Relaxed surfaces of NiAl (Pm-3m)

Miller indices refer to the conventional cell with roughly a = 2.9 Å. A slab's termination, or an adsorbate's site, needn't be the most stable one. Unless it was free, the lattice is the bulk crystal's, which may come from another functional.

A (221) slab (30 Al and 30 Ni atoms), relaxed in r2SCAN:
60
Lattice="6.4024 0 0 -2.561 7.6829 0 0 0 28.2963" pbc="T T F"
Ni 0.159 0.052 7.277
Al 0.66 2.368 7.502
Al -0.618 6.179 7.505
Ni 2.536 0.853 8.071
Ni 1.292 4.689 8.092
Al 3.217 3.199 8.326
Al 1.924 7.048 8.296
Ni 5.079 1.676 8.888
Ni 3.796 5.549 8.9
Al -0.672 4.042 9.272
Al 0.649 0.216 9.467
Ni 1.274 2.584 9.895
Ni 0.013 6.377 9.891
Al 3.196 1.063 10.338
Al 1.93 4.911 10.36
Ni 3.857 3.418 10.747
Ni 2.536 7.247 10.813
Al 5.756 1.922 11.263
Al -1.919 5.759 11.274
Ni 0.005 4.265 11.736
Ni 1.292 0.435 11.794
Al 1.938 2.784 12.243
Al 0.637 6.611 12.264
Ni 3.859 1.281 12.703
Ni 2.578 5.134 12.728
Al 4.486 3.629 13.174
Al 3.202 7.47 13.201
Ni 0.005 2.141 13.644
Ni -1.286 5.97 13.675
Al 1.921 0.64 14.148
Al 0.64 4.482 14.148
Ni 2.566 2.993 14.621
Ni 1.276 6.823 14.652
Al 4.481 1.493 15.095
Al 3.197 5.334 15.122
Ni 6.385 -0.001 15.594
Ni 5.105 3.829 15.568
Al 0.643 2.352 16.032
Al -0.657 6.18 16.053
Ni 2.549 0.846 16.503
Ni 1.276 4.698 16.561
Al 3.2 3.205 17.023
Al 1.927 7.042 17.033
Ni 5.147 1.716 17.484
Ni 3.826 5.545 17.549
Al -0.649 4.052 17.936
Al 0.646 0.218 17.958
Ni 1.267 2.586 18.405
Ni 0.007 6.379 18.402
Al 3.192 1.065 18.829
Al 1.952 4.921 19.025
Ni 3.886 3.415 19.396
Ni 2.603 7.288 19.408
Al 5.759 1.915 20
Al 4.466 5.765 19.97
Ni 1.305 0.427 20.226
Ni -0.011 4.274 20.204
Al 1.899 2.784 20.791
Al 0.621 6.595 20.794
Ni 3.682 1.228 21.019
